Relaxed surfaces of Cu2SnHgSe4 (I-4)

Miller indices refer to the conventional cell with roughly a = 5.8 Å, c = 11.6 Å. A slab's termination, or an adsorbate's site, needn't be the most stable one. Unless it was free, the lattice is the bulk crystal's, which may come from another functional.

A (001) slab (6 Cu, 3 Hg, 12 Se and 3 Sn atoms), relaxed in r2SCAN+rVV10 with the first 14 atoms held:
24
Lattice="5.7796 0 0 0 5.7796 0 0 0 31.7265" pbc="T T F"
Se 1.248 1.485 11.478
Se 4.532 4.294 11.478
Hg 2.89 0 12.955
Cu 0 2.89 12.955
Se 4.375 1.642 14.433
Se 1.404 4.138 14.433
Sn 0 0 15.863
Cu 2.89 2.89 15.863
Se 1.642 1.404 17.294
Se 4.138 4.375 17.294
Cu 2.89 0 18.771
Hg 0 2.89 18.771
Se 4.294 1.248 20.248
Se 1.485 4.532 20.248
Hg 0 2.89 8.188
Se 4.135 1.1 8.488
Se 1.645 4.679 8.488
Cu 0 0 9.997
Sn 2.89 2.89 10.069
Sn 2.89 2.89 21.748
Cu 0 0 21.771
Se 1.525 1.26 23.181
Cu 0 2.89 23.179
Se 4.255 4.52 23.181

A (101) slab (6 Cu, 3 Hg, 12 Se and 3 Sn atoms), relaxed in r2SCAN+rVV10 with the first 10 atoms held:
24
Lattice="5.7796 0 0 -2.8898 6.4939 0 0 0 29.3263" pbc="T T F"
Se 1.404 5.758 11.835
Cu 2.89 3.922 12.316
Se 1.642 1.98 13.01
Cu 2.89 0.032 13.61
Se -1.404 4.648 14.07
Sn 0 2.636 14.904
Se 4.138 0.73 15.525
Hg 2.89 5.24 16.198
Se 1.404 3.186 17.011
Cu 2.89 1.35 17.492
Se 1.218 4.514 7.507
Cu 2.867 5.914 8.146
Se 1.619 0.83 8.837
Cu 2.552 3.151 8.799
Sn 0.035 5.226 9.693
Se 4.199 3.305 10.391
Hg 0.067 1.239 11.025
Se -1.253 5.893 18.16
Cu 0.092 4.021 18.863
Se 4.467 2.072 19.159
Sn -0.002 0.006 20.109
Se 1.237 4.7 20.813
Hg 2.532 2.424 20.853
Se 1.271 0.63 22.159

A (102) slab (12 Cu, 6 Hg, 24 Se and 6 Sn atoms), relaxed in r2SCAN+rVV10 with the first 16 atoms held:
48
Lattice="5.7796 0 0 0 16.398 0 0 0 24.8079" pbc="T T F"
Se 1.485 0.135 11.239
Cu 2.89 2.062 11.396
Se 1.642 4.1 11.441
Cu 2.89 6.162 11.396
Hg 2.89 10.261 11.396
Se 1.248 12.356 11.383
Sn 2.89 14.361 11.396
Se 1.404 8.056 11.519
Se 4.375 6.297 13.289
Hg 0 0.025 13.445
Se 4.138 2.12 13.433
Sn 0 4.125 13.445
Cu 0 8.224 13.445
Cu 0 12.324 13.445
Se 4.532 10.262 13.491
Se 4.294 14.218 13.568
Sn 3.221 1.952 7.03
Se 1.627 4.132 7.01
Se 1.334 12.009 7.209
Se 1.183 0.258 7.334
Se 1.512 8.135 7.313
Hg 2.171 14.334 7.639
Cu 2.518 6.081 7.877
Cu 2.5 10.16 7.961
Hg 0.195 3.882 9.121
Se 4.431 10.406 9.241
Cu 0.125 12.368 9.204
Sn 5.77 8.168 9.331
Se 4.469 14.324 9.339
Cu 5.723 0.011 9.375
Se 4.249 6.086 9.432
Se 4.293 1.912 9.517
Se 1.542 12.503 15.318
Se 1.363 8.147 15.41
Se 1.59 0.038 15.515
Cu 2.882 2.014 15.482
Sn 2.846 10.256 15.472
Se 1.446 3.982 15.6
Cu 2.954 14.499 15.552
Hg 3.199 6.095 15.752
Cu 5.355 4.145 17.042
Cu 5.394 8.261 16.956
Hg 5.324 12.51 17.047
Se 4.249 2.152 17.401
Se 4.223 10.179 17.626
Se 4.104 14.664 17.62
Sn 0.182 0.198 17.824
Se 4.737 6.217 17.804

A (111) slab (12 Cu, 6 Hg, 24 Se and 6 Sn atoms), relaxed in r2SCAN+rVV10 with the first 19 atoms held:
48
Lattice="8.1736 0 0 -4.0868 12.3281 0 0 0 25.4772" pbc="T T F"
Cu 0 6.841 10.626
Sn 4.087 6.841 10.626
Se 4.255 2.064 10.996
Se -0.168 1.99 11.204
Hg 2.043 3.421 11.59
Cu 6.13 3.421 11.59
Se -2.154 11.034 11.921
Se 2.154 10.923 12.238
Cu 0 0 12.554
Sn 4.087 0 12.554
Se 0.168 7.55 12.924
Se 3.919 7.477 13.132
Hg -2.043 8.907 13.518
Cu 2.043 8.907 13.518
Se 6.02 4.193 13.849
Se 2.154 4.081 14.166
Sn 0 5.487 14.482
Cu 4.087 5.487 14.482
Se 0.168 0.709 14.851
Se 3.793 3.045 7.11
Se 0.138 3.232 7.252
Hg 5.916 3.992 8.045
Se 1.923 12.315 8.098
Cu 2.083 4.065 8.242
Se -1.934 12.12 8.309
Sn 0.029 1.137 8.73
Cu 4.023 1.259 8.652
Se 4.237 8.885 9.131
Se -0.229 8.704 9.228
Hg 1.879 10.103 9.571
Cu -1.985 10.171 9.673
Se 1.918 5.567 9.992
Se 6.239 5.431 10.288
Se 3.947 0.75 15.034
Cu 1.996 2.086 15.499
Hg 6.247 2.164 15.649
Se 2.003 9.833 15.767
Cu -0.102 10.86 15.768
Se -2.04 9.607 16.117
Cu -2.027 7.373 16.745
Hg 2.242 7.491 16.73
Se 4.289 5.971 16.819
Sn 4.089 11.279 16.874
Se -0.077 6.079 17.012
Cu -0.047 3.778 17.703
Se 1.96 2.582 17.796
Se 6.125 2.662 18.188
Sn 3.916 4.08 18.762

A (112) slab (8 Cu, 4 Hg, 16 Se and 4 Sn atoms), relaxed in r2SCAN+rVV10 with the first 16 atoms held:
32
Lattice="7.1079 0 0 0 8.1736 0 0 0 25.271" pbc="T T F"
Se 4.817 3.919 10.504
Se 1.335 6.241 10.484
Se 4.69 0.168 10.685
Se 1.141 1.933 10.758
Cu 2.408 0 11.444
Cu 5.962 2.043 11.444
Sn 2.408 4.087 11.444
Hg 5.962 6.13 11.444
Se 6.093 2.154 13.827
Se 2.467 8.006 13.847
Se 2.34 4.255 14.028
Se 5.9 6.02 14.102
Sn 0.059 0 14.787
Hg 3.612 2.043 14.787
Cu 0.059 4.087 14.787
Cu 3.612 6.13 14.787
Se 3.681 2.149 7.152
Se 0.016 8.024 7.228
Se 6.945 4.33 7.346
Se 3.453 6.039 7.324
Hg 1.121 2.18 7.94
Cu 4.72 4.132 8.063
Cu 1.17 6.103 8.075
Sn 4.703 8.153 8.07
Se 7.013 3.838 17.191
Se 3.872 6.126 17.205
Se 0.05 0.062 17.404
Cu 4.819 0.055 17.505
Cu 1.304 2.028 17.518
Se 3.605 2.026 17.502
Hg 1.365 5.891 17.525
Sn 4.816 4.092 18.737

A (101) slab (12 Cu, 6 Hg, 24 Se and 6 Sn atoms), relaxed in r2SCAN+rVV10 with the first 22 atoms held:
48
Lattice="5.7796 0 0 0 12.9878 0 0 0 29.8074" pbc="T T F"
Se 1.404 5.758 11.835
Se 4.294 12.252 11.835
Cu 2.89 3.922 12.316
Cu 0 10.416 12.316
Se 1.642 1.98 13.01
Se 4.532 8.474 13.01
Cu 2.89 0.032 13.61
Cu 0 6.526 13.61
Se 4.375 4.648 14.07
Se 1.485 11.141 14.07
Sn 0 2.636 14.904
Sn 2.89 9.13 14.904
Se 4.138 0.73 15.525
Se 1.248 7.224 15.525
Hg 2.89 5.24 16.198
Hg 0 11.734 16.198
Se 1.404 3.186 17.011
Se 4.294 9.68 17.011
Cu 2.89 1.35 17.492
Cu 0 7.844 17.492
Se 4.532 5.902 18.185
Se 1.642 12.396 18.185
Se 1.298 4.423 7.598
Se 4.288 10.912 7.693
Cu 0.053 12.448 8.265
Se 4.428 7.173 8.753
Se 1.753 0.82 8.872
Cu 2.603 3.14 8.92
Cu 5.409 9.277 8.967
Sn 0.098 5.222 9.602
Sn 2.908 11.625 9.719
Se 4.271 3.333 10.478
Se 1.339 9.708 10.473
Hg 0.05 1.219 10.898
Hg 3.032 7.61 10.88
Cu 0.111 4.039 18.836
Cu 2.999 10.546 18.861
Se 4.455 2.109 19.171
Se 1.594 8.567 19.19
Sn 5.74 0.01 20.046
Sn 2.885 6.446 20.087
Hg 2.562 2.505 20.84
Se 4.395 10.946 20.775
Se 1.179 4.707 20.86
Hg 5.695 8.22 21.007
Cu 2.75 12.259 21.554
Se 1.182 0.726 22.23
Se 3.882 7.181 22.315

A (114) slab (10 Cu, 5 Hg, 20 Se and 5 Sn atoms), relaxed in r2SCAN+rVV10 with the first 12 atoms held:
40
Lattice="8.1736 0 0 4.0868 10.0313 0 0 0 26.2045" pbc="T T F"
Se 6.02 2.72 11.879
Cu 2.043 0.062 11.957
Hg 6.13 0.062 11.957
Se 2.154 2.447 12.073
Cu 4.087 3.413 13.141
Sn 8.174 3.413 13.141
Se 8.341 5.997 13.058
Se 3.919 5.817 13.186
Se 6.02 9.422 14.248
Hg 6.13 6.764 14.326
Cu 10.217 6.764 14.326
Se 10.328 9.148 14.442
Se 6.146 9.655 7.064
Se 10.353 9.12 7.316
Hg 6.183 7.45 8.122
Se 7.994 2.489 8.25
Se 4.244 2.7 8.337
Sn 4.289 0.168 8.385
Cu 8.083 0.15 8.361
Se 10.107 6.043 9.393
Cu 6.209 3.213 9.535
Hg 1.895 3.312 9.487
Se 6.196 5.662 9.837
Cu 8.26 6.74 10.735
Se 4.261 9.342 10.673
Sn 3.934 6.745 10.781
Se 8.013 9.164 10.798
Sn 4.1 0.093 15.526
Se 8.037 2.349 15.537
Se 4.234 2.695 15.45
Cu 4.151 9.819 15.69
Cu 6.242 3.692 16.142
Hg 1.962 3.777 16.209
Se 9.976 6.259 16.686
Se 6.017 5.876 16.856
Cu 7.847 7.251 17.272
Cu 6.02 9.167 17.777
Se 8.254 9.443 17.98
Se 11.972 9.397 17.986
Sn 3.883 6.787 18.41

A (123) slab (10 Cu, 5 Hg, 20 Se and 5 Sn atoms), relaxed in r2SCAN+rVV10 with the first 15 atoms held:
40
Lattice="7.1079 0 0 -2.3498 12.7082 0 0 0 24.9128" pbc="T T F"
Se 0 6.112 10.691
Cu 2.408 1.76 10.904
Se 3.482 3.877 11.321
Cu 3.612 12.496 11.441
Se 0.127 1.797 11.68
Sn 0.059 10.525 11.979
Se 3.675 0.075 12.073
Hg 3.612 8.554 12.517
Se 4.758 10.934 12.841
Cu 0.059 6.582 13.054
Se 1.132 8.699 13.472
Cu 3.612 4.611 13.592
Se 4.885 6.62 13.831
Sn 0.059 2.639 14.129
Se 1.325 4.898 14.224
Sn 4.778 0.829 7.096
Se 2.514 5.088 7.324
Se 5.965 3.135 7.64
Cu 1.169 3.276 7.705
Se 2.499 1.484 8.496
Hg -1.235 12.096 8.74
Se 3.354 11.915 9.108
Cu 2.365 9.836 9.353
Se 0.033 9.818 9.45
Sn 2.383 5.649 9.733
Cu -1.181 7.877 9.824
Se 3.625 7.962 9.878
Hg 5.913 3.648 10.182
Hg 3.391 0.191 14.817
Se 4.683 2.817 14.782
Cu 4.768 11.45 15.233
Se 1.032 0.9 15.71
Cu 1.244 9.551 15.759
Se 2.6 11.435 16.146
Sn 4.756 7.711 16.216
Cu 5.147 4.345 16.357
Hg 0.914 6.01 16.534
Se -1.036 9.858 16.48
Se 2.402 7.994 17.209
Se 5.75 5.921 17.835

A (110) slab (6 Cu, 3 Hg, 12 Se and 3 Sn atoms), relaxed in r2SCAN+rVV10 with the first 8 atoms held:
24
Lattice="7.1079 0 0 -2.4083 6.6874 0 0 0 24.7754" pbc="T T F"
Se 2.418 5.928 11.227
Cu 0 0 11.395
Sn 2.35 3.344 11.395
Se -0.059 2.404 11.563
Se -1.335 5.728 13.328
Hg 3.554 0 13.438
Cu -1.204 3.344 13.438
Se 3.617 2.659 13.549
Se -0.008 2.43 7.001
Sn 4.634 6.472 7.205
Se 2.113 5.774 7.398
Cu 1.89 3.486 7.876
Hg -1.064 3.308 9.213
Se 3.455 2.363 9.278
Cu 1.079 6.638 9.343
Se -1.199 5.97 9.486
Se 0.119 2.61 15.298
Sn 0.009 0.033 15.484
Cu 2.453 3.21 15.645
Se 2.337 5.667 15.618
Cu 3.29 0.283 16.863
Hg 5.407 3.407 17.045
Se -1.137 5.979 17.554
Se 3.222 2.411 17.726

A (213) slab (10 Cu, 5 Hg, 20 Se and 5 Sn atoms), relaxed in r2SCAN+rVV10 with the first 14 atoms held:
40
Lattice="7.1079 0 0 2.3498 12.7082 0 0 0 24.6477" pbc="T T F"
Sn 4.758 7.006 10.518
Se 7.04 11.31 10.906
Hg 8.312 8.977 11.056
Se 1.141 0.285 11.441
Cu 4.758 10.949 11.594
Se 4.817 2.269 11.718
Cu 5.962 0.212 12.131
Se 1.335 4.514 12.31
Sn 2.408 2.183 12.669
Se 4.69 6.488 13.056
Hg 5.962 4.155 13.207
Se 8.249 8.171 13.592
Cu 2.408 6.126 13.744
Se 4.817 10.154 13.869
Se 5.988 10.335 6.86
Se 2.495 11.973 7.441
Se 3.8 1.576 8.007
Cu 6.606 8.66 8.221
Cu 4.053 10.406 8.17
Sn 7.221 12 8.381
Hg 1.257 1.289 8.758
Se 7.056 3.496 8.775
Se 3.601 5.229 9.112
Cu 4.84 3.178 9.454
Se 7.205 7.008 9.639
Cu 1.433 4.838 9.934
Se 3.685 9.349 10.201
Cu 5.973 8.031 14.395
Se 8.462 12.435 14.487
Sn 2.392 10.072 14.877
Hg 5.904 12.196 14.929
Se 2.399 1.782 15.289
Cu 7.185 1.605 15.351
Se 5.969 3.517 15.81
Cu 3.68 3.663 15.886
Se 2.315 5.49 16.064
Se 6.266 7.672 16.73
Hg 3.735 7.523 16.912
Se 2.428 9.737 17.329
Sn 7.141 5.301 17.513

A (111) slab (12 Cu, 6 Hg, 24 Se and 6 Sn atoms), relaxed in r2SCAN+rVV10 with the first 19 atoms held:
48
Lattice="8.1736 0 0 -4.0868 12.3281 0 0 0 25.5158" pbc="T T F"
Cu 2.043 2.066 10.664
Hg 6.13 2.066 10.664
Se 1.933 9.679 10.996
Se -1.933 9.568 11.312
Cu 0 10.973 11.628
Sn 4.087 10.973 11.628
Se 4.255 6.195 11.998
Se -0.168 6.122 12.207
Cu -2.043 7.553 12.592
Hg 2.043 7.553 12.592
Se 1.933 2.838 12.924
Se 6.241 2.727 13.24
Cu 0 4.132 13.556
Sn 4.087 4.132 13.556
Se 0.168 11.682 13.926
Se 3.919 11.609 14.135
Hg 2.043 0.711 14.52
Cu 6.13 0.711 14.52
Se -2.154 8.325 14.851
Se -2.083 10.818 7.152
Se 2.214 10.722 7.295
Sn 0.049 11.793 8.045
Se 0.125 7.461 8.216
Cu 4.17 11.593 8.218
Se 3.752 7.277 8.265
Cu 2.032 8.795 8.732
Hg -2.248 8.478 8.776
Se 6.012 4.176 9.063
Se 2.107 3.98 9.229
Sn 0.028 5.381 9.698
Cu 4.005 5.409 9.675
Se 0.173 0.701 10.092
Se 3.914 0.627 10.331
Se 2.243 8.281 15.171
Sn 0.025 9.609 15.489
Cu 4.181 9.723 15.681
Se 0.281 4.606 15.926
Hg -1.819 6.012 15.927
Cu 2.051 6.095 15.858
Se 3.987 4.773 16.105
Se 6.123 1.518 16.805
Cu 4.024 2.527 16.817
Se 2.05 1.348 17.134
Cu -2.093 11.401 17.652
Hg 2.362 11.455 17.733
Se -0.073 10.233 17.932
Sn -0.018 2.856 17.999
Se 4.34 9.942 18.026

A (113) slab (16 Cu, 8 Hg, 32 Se and 8 Sn atoms), relaxed in r2SCAN+rVV10 with the first 24 atoms held:
64
Lattice="8.1736 0 0 4.0868 16.8996 0 0 0 25.2777" pbc="T T F"
Se 4.255 10.552 10.661
Se 8.006 10.392 10.813
Sn 4.087 8.005 11.106
Cu 8.174 8.005 11.106
Se 10.106 14.11 11.359
Se 6.241 13.866 11.59
Cu 6.13 11.489 11.809
Hg 10.217 11.489 11.809
Se 0.168 0.62 12.068
Se 3.919 0.459 12.22
Sn 4.087 14.972 12.512
Cu 8.174 14.972 12.512
Se 6.02 4.177 12.765
Se 2.154 3.934 12.996
Cu 2.043 1.556 13.215
Hg 6.13 1.556 13.215
Se 8.341 7.587 13.474
Se 3.919 7.427 13.626
Cu 4.087 5.04 13.919
Sn 8.174 5.04 13.919
Se 6.02 11.145 14.172
Se 10.328 10.901 14.403
Hg 6.13 8.524 14.622
Cu 10.217 8.524 14.622
Se 10.243 10.175 7.084
Se 6.093 10.403 7.063
Se 3.854 13.371 7.872
Se 8.301 13.738 7.952
Cu 4.007 11.05 8.277
Sn 8.262 11.252 8.313
Hg 6.271 8.319 8.355
Se 1.936 0.239 8.533
Cu 10.193 8.48 8.526
Se 10.334 16.855 8.621
Hg 5.881 14.513 8.887
Cu 10.319 14.501 8.975
Se 7.872 3.339 9.066
Se 4.222 3.459 9.295
Cu 8.118 1.056 9.631
Sn 4.13 0.924 9.651
Se 1.973 6.909 10.112
Se 6.254 6.701 10.246
Hg 1.83 3.879 10.287
Cu 6.179 4.199 10.397
Se 8.362 14.534 14.923
Se 3.927 14.273 15.058
Sn 8.135 11.978 15.355
Cu 4.139 11.762 15.488
Hg 6.065 15.65 15.535
Cu 10.313 15.703 15.482
Se 2.084 1.295 15.639
Se 6.176 1.076 15.884
Cu 8.187 2.234 16.12
Se 4.196 4.49 16.271
Se 8.098 4.556 16.484
Cu 6.087 5.689 16.806
Hg 2.201 5.98 16.883
Se 10.14 8.52 17.061
Sn 4.078 1.987 17.338
Se 6.149 7.949 17.284
Cu 8.007 9.394 17.449
Se 4.841 11.649 17.745
Se 7.303 11.56 17.859
Sn 4.17 9.135 18.637
